Relaxed structures: I4/mcm Zr2Si(211) on I23 Bi12GeO20(110)

3 cells of Zr2Si(211) on 2 of Bi12GeO20(110), with [01-1] along [1-1-1]; the film is strained by +4.0% and +3.4% in the plane and −1.7% along its normal. The learned potential PET-MAD placed the film on the substrate, for up to three pairs of terminations. DFT then relaxed up to 6 Å on each side of the interface, with the rest of the substrate held and the rest of the film rigid, and the same atoms of each slab alone.

The interface (72 Bi, 6 Ge, 120 O, 30 Si and 60 Zr atoms), relaxed in r2SCAN+rVV10:
288
Lattice="8.7578 0 0 2.9193 16.514 0 0 0 48" pbc="T T F"
Bi 3.986 3.894 7.157
Bi 9.825 12.151 7.157
O 4.579 6.088 7.46
O 10.418 14.345 7.46
O 2.211 4.739 7.762
O 8.05 12.996 7.762
O 7.753 3.807 7.854
O 4.834 12.064 7.854
O 2.108 8.01 7.994
O 7.947 16.267 7.994
Bi 6.62 5.677 8.297
Bi 3.701 13.934 8.297
Bi 2.961 0.207 8.352
Bi 8.8 8.464 8.352
O 3.488 2.208 8.507
O 9.326 10.465 8.507
O 5.245 4.147 8.941
O 2.326 12.404 8.941
Bi 2.96 6.446 8.983
Bi 8.798 14.703 8.983
O 0.713 0.889 9.115
Bi 0.623 3.514 9.099
O 6.552 9.146 9.115
Bi 6.462 11.77 9.099
Bi 6.081 2.1 9.459
Bi 3.162 10.357 9.459
O 9.261 5.673 9.626
O 6.341 13.93 9.626
O 6.378 6.574 10.382
O 3.459 14.831 10.382
O 3.364 0.032 10.454
Ge 0.044 0.052 10.483
O 7.042 0.07 10.518
O 4.123 8.327 10.518
Ge 5.883 8.309 10.483
O 9.202 8.289 10.454
O 7.624 3.202 10.551
O 4.705 11.459 10.551
O 5.091 2.379 11.328
O 2.172 10.636 11.328
Bi 8.839 6.318 11.549
Bi 5.92 14.575 11.549
Bi 2.974 1.863 11.634
Bi 8.813 10.12 11.634
Bi 4.885 4.929 11.87
Bi 10.723 13.186 11.87
O 0.633 0.744 11.993
O 6.472 9.001 11.993
O 2.174 6.314 12.155
O 8.013 14.571 12.155
O 0.747 4.045 12.381
O 6.585 12.302 12.381
Bi 7.827 2.827 12.679
Bi 4.907 11.084 12.679
Bi 3.039 8.068 12.894
Bi 8.877 16.325 12.894
O 6.607 4.652 13.036
O 3.687 12.909 13.036
O 3.513 0.578 13.21
O 9.352 8.834 13.21
O 3.687 3.736 13.263
O 4.696 6.641 13.301
O 9.526 11.992 13.263
O 10.534 14.898 13.301
Bi 6.594 7.536 14.038
Bi 3.675 15.793 14.038
Bi 1.988 4.601 14.115
Bi 7.827 12.858 14.115
O 8.131 0.593 14.891
O 1.776 2.512 14.852
O 2.293 7.633 14.944
O 5.212 8.85 14.891
O 7.615 10.769 14.852
O 8.131 15.89 14.944
O 8.022 3.651 15.117
O 5.103 11.908 15.117
Bi 3.675 1.426 15.26
Bi 9.513 9.683 15.26
Bi 5.895 4.193 15.475
Bi 2.976 12.45 15.475
O 6.432 6.185 15.798
O 3.513 14.442 15.798
O 2.293 0.031 15.971
O 8.131 8.287 15.971
O 3.51 4.964 16.205
O 9.348 13.221 16.205
Bi 8.877 2.151 16.293
Bi 5.958 10.408 16.293
Bi 3.675 7.552 16.508
Bi 9.513 15.809 16.508
Bi 8.877 6.295 16.619
Bi 5.958 14.552 16.619
O 6.432 1.494 16.798
O 3.513 9.751 16.798
O 3.51 2.458 17.652
O 1.147 4.128 17.652
Ge 2.919 4.128 17.652
O 6.348 4.128 17.652
O 1.776 7.361 17.652
O 9.349 10.715 17.652
O 3.429 12.386 17.652
O 6.986 12.386 17.652
Ge 8.758 12.386 17.652
O 7.615 15.618 17.652
O 8.022 6.563 18.506
O 5.103 14.82 18.506
Bi 5.895 2.211 18.685
Bi 2.976 10.468 18.685
Bi 5.895 5.982 18.796
Bi 2.976 14.239 18.796
Bi 1.988 0.829 19.012
Bi 7.827 9.086 19.012
O 3.51 4.964 19.099
O 9.348 13.221 19.099
O 8.022 2.172 19.333
O 5.103 10.429 19.333
O 3.687 8.126 19.506
O 9.526 16.383 19.506
Bi 1.988 6.955 19.829
Bi 7.827 15.212 19.829
Bi 8.877 3.94 20.044
Bi 5.958 12.197 20.044
O 3.687 0.524 20.187
O 9.526 8.781 20.187
O 6.432 4.706 20.36
O 6.607 7.864 20.413
O 3.513 12.963 20.36
O 3.687 16.121 20.413
O 1.776 2.512 20.452
O 7.615 10.769 20.452
Bi 3.675 3.408 21.189
Bi 9.513 11.665 21.189
Bi 7.827 0.472 21.266
Bi 4.907 8.729 21.266
O 2.293 4.722 22.041
O 4.696 6.641 22.003
O 8.131 12.979 22.041
O 10.534 14.898 22.003
O 8.131 3.505 22.094
O 5.212 11.762 22.094
O 2.184 7.78 22.268
O 8.022 16.037 22.268
Bi 6.594 5.554 22.41
Bi 3.675 13.811 22.41
Bi 2.976 0.064 22.625
Bi 8.814 8.321 22.625
O 3.508 2.061 22.92
O 9.337 10.308 22.923
O 5.182 4.218 23.111
O 2.33 12.374 23.113
O 6.534 9.023 23.175
O 0.587 0.746 23.275
Bi 3.116 6.318 23.464
Bi 8.918 14.589 23.495
Bi 0.839 3.447 23.587
Bi 6.648 11.728 23.624
Bi 5.844 2.262 23.827
Bi 2.906 10.384 23.823
O 9.278 5.617 23.879
O 6.317 13.882 23.94
O 4.205 8.24 24.558
Ge 5.939 8.325 24.668
O 3.266 0.032 24.846
Ge 8.718 0.009 24.754
O 6.958 0.085 24.751
O 7.613 3.295 24.846
O 4.652 11.358 24.776
O 6.584 6.667 24.881
O 9.203 8.236 24.865
O 3.398 14.841 24.905
O 4.903 2.68 25.633
Bi 8.588 6.282 25.708
O 2.053 10.698 25.81
Bi 5.848 14.483 25.878
O 6.594 9.347 25.966
O 0.597 1.016 26.084
Bi 10.878 13 26.223
O 7.971 14.733 26.245
Bi 3.223 1.562 26.327
O 0.989 3.992 26.326
O 6.588 12.317 26.439
O 3.287 5.883 26.53
Bi 9.138 9.509 26.639
Bi 8.121 2.651 26.817
Bi 5.178 10.794 26.806
Bi 5.32 5.083 26.974
Bi 8.541 16.464 27.303
Bi 3.3 7.972 27.421
O 5.496 7.005 27.922
O 7.645 4.838 27.987
Bi 8.352 12.76 28.001
Bi 1.992 4.723 28.065
O 4.811 2.519 28.638
O 2.202 0.737 29.245
O 4.811 13.836 29.186
O 2.783 15.197 29.155
O 1.806 9.581 29.278
O 4.11 11.524 29.316
Zr 2.84 13.129 29.483
Si 5.013 3.964 29.565
Si 6.342 9.575 29.66
Si 7.526 15.09 29.677
Zr 1.635 7.528 29.829
Zr 7.835 4.992 29.902
Zr 5.125 6.987 29.893
Zr 0.853 2.057 29.978
Zr 4.069 1.327 30.097
Zr 8.934 10.502 30.142
Zr 6.009 12.406 30.063
Zr 10.036 16.06 30.147
Zr 4.599 15.51 30.355
Zr 3.529 9.946 30.512
Si 6.952 2.354 30.807
Zr 2.469 4.444 30.759
Si 7.787 7.898 30.75
Si 8.96 13.381 30.87
Si 10.605 11.685 32.044
Si 8.665 0.661 32.125
Si 9.528 6.179 32.086
Zr 5.203 4.092 32.258
Zr 7.18 15.113 32.315
Zr 6.181 9.666 32.356
Zr 3.462 7.207 32.578
Zr 2.499 1.718 32.722
Zr 4.494 12.694 32.733
Zr 8.66 3.522 32.788
Zr 9.582 9.002 32.802
Zr 10.649 14.508 32.789
Zr 5.952 1.024 33.073
Zr 6.896 6.545 33.06
Zr 7.928 12.049 33.089
Si 3.526 10.017 33.318
Si 4.526 15.546 33.306
Si 2.573 4.521 33.421
Si 4.286 2.798 34.6
Si 5.259 8.303 34.6
Si 6.232 13.808 34.6
Zr 8.662 0.763 34.851
Zr 9.635 6.268 34.851
Zr 10.608 11.773 34.851
Zr 6.933 3.81 35.177
Zr 7.906 9.315 35.177
Zr 8.879 14.819 35.177
Zr 3.339 0.135 35.298
Zr 4.312 5.639 35.298
Zr 5.285 11.144 35.298
Zr 1.616 3.174 35.624
Zr 2.589 8.678 35.624
Zr 3.562 14.183 35.624
Si 5.989 1.141 35.875
Si 6.963 6.645 35.875
Si 7.936 12.15 35.875
Si 8.681 4.93 37.135
Si 9.655 10.435 37.135
Si 10.628 15.94 37.135
Zr 4.285 2.857 37.431
Zr 5.258 8.362 37.431
Zr 6.231 13.867 37.431
Zr 1.604 0.441 37.772
Zr 2.577 5.945 37.772
Zr 3.55 11.45 37.772
Zr 7.734 2.259 37.853
Zr 8.707 7.763 37.853
Zr 9.681 13.268 37.853
Zr 5.989 5.284 38.138
Zr 6.962 10.789 38.138
Zr 7.935 16.293 38.138
Si 1.609 3.289 38.391
Si 2.582 8.794 38.391
Si 3.555 14.299 38.391
Si 3.4 1.493 39.803
Si 4.373 6.998 39.803
Si 5.347 12.502 39.803
Zr 8.665 5.027 39.894
Zr 9.638 10.532 39.894
Zr 10.611 16.036 39.894
Zr 5.965 2.565 40.223
Zr 6.938 8.07 40.223
Zr 7.911 13.575 40.223
Zr 3.372 4.375 40.282
Zr 4.345 9.88 40.282
Zr 5.318 15.384 40.282
Zr 0.704 1.944 40.546
Zr 1.677 7.448 40.546
Zr 2.65 12.953 40.546
Si 6.004 5.332 40.868
Si 6.977 10.836 40.868
Si 7.95 16.341 40.868

The strained slab of I4/mcm Zr2Si(211) alone (30 Si and 60 Zr atoms), relaxed in r2SCAN+rVV10:
90
Lattice="8.7578 0 0 2.9193 16.514 0 0 0 25.6" pbc="T T F"
Si 5.261 4.284 7.167
Si 6.234 9.788 7.167
Si 7.207 15.293 7.167
Zr 0.891 2.098 7.492
Zr 1.864 7.602 7.492
Zr 2.837 13.107 7.492
Zr 7.97 5.175 7.737
Zr 8.943 10.68 7.737
Zr 9.916 16.184 7.737
Zr 4.356 1.497 7.809
Zr 5.33 7.002 7.809
Zr 6.303 12.507 7.809
Zr 2.619 4.538 8.135
Zr 3.592 10.043 8.135
Zr 4.566 15.548 8.135
Si 6.918 2.554 8.248
Si 7.891 8.059 8.248
Si 8.864 13.563 8.248
Si 8.713 0.755 9.659
Si 9.686 6.26 9.659
Si 10.659 11.765 9.659
Zr 5.297 4.261 9.904
Zr 6.27 9.766 9.904
Zr 7.244 15.271 9.904
Zr 2.593 1.805 10.182
Zr 3.566 7.31 10.182
Zr 4.539 12.814 10.182
Zr 8.726 3.599 10.287
Zr 9.699 9.104 10.287
Zr 10.672 14.609 10.287
Zr 6.025 1.162 10.604
Zr 6.998 6.667 10.604
Zr 7.971 12.171 10.604
Si 2.61 4.64 10.901
Si 3.583 10.145 10.901
Si 4.556 15.649 10.901
Si 4.336 2.907 12.16
Si 5.309 8.411 12.16
Si 6.282 13.916 12.16
Zr 8.712 0.872 12.411
Zr 9.685 6.376 12.411
Zr 10.658 11.881 12.411
Zr 6.983 3.918 12.736
Zr 7.956 9.423 12.736
Zr 8.929 14.928 12.736
Zr 3.388 0.243 12.858
Zr 4.362 5.747 12.858
Zr 5.335 11.252 12.858
Zr 1.665 3.282 13.184
Zr 2.639 8.787 13.184
Zr 3.612 14.291 13.184
Si 6.039 1.249 13.435
Si 7.012 6.754 13.435
Si 7.985 12.258 13.435
Si 8.731 5.039 14.695
Si 9.704 10.543 14.695
Si 10.677 16.048 14.695
Zr 4.335 2.966 14.991
Zr 5.308 8.47 14.991
Zr 6.281 13.975 14.991
Zr 1.654 0.549 15.332
Zr 2.627 6.054 15.332
Zr 3.6 11.558 15.332
Zr 7.784 2.367 15.413
Zr 8.757 7.871 15.413
Zr 9.73 13.376 15.413
Zr 6.038 5.392 15.698
Zr 7.011 10.897 15.698
Zr 7.984 16.402 15.698
Si 1.658 3.398 15.951
Si 2.632 8.902 15.951
Si 3.605 14.407 15.951
Si 3.45 1.601 17.363
Si 4.423 7.106 17.363
Si 5.396 12.611 17.363
Zr 8.714 5.135 17.454
Zr 9.688 10.64 17.454
Zr 10.661 16.145 17.454
Zr 6.014 2.673 17.782
Zr 3.421 4.483 17.842
Zr 6.987 8.178 17.782
Zr 4.395 9.988 17.842
Zr 7.96 13.683 17.782
Zr 5.368 15.492 17.842
Zr 0.753 2.052 18.106
Zr 1.726 7.556 18.106
Zr 2.699 13.061 18.106
Si 6.053 5.44 18.427
Si 7.026 10.944 18.427
Si 8 16.449 18.427
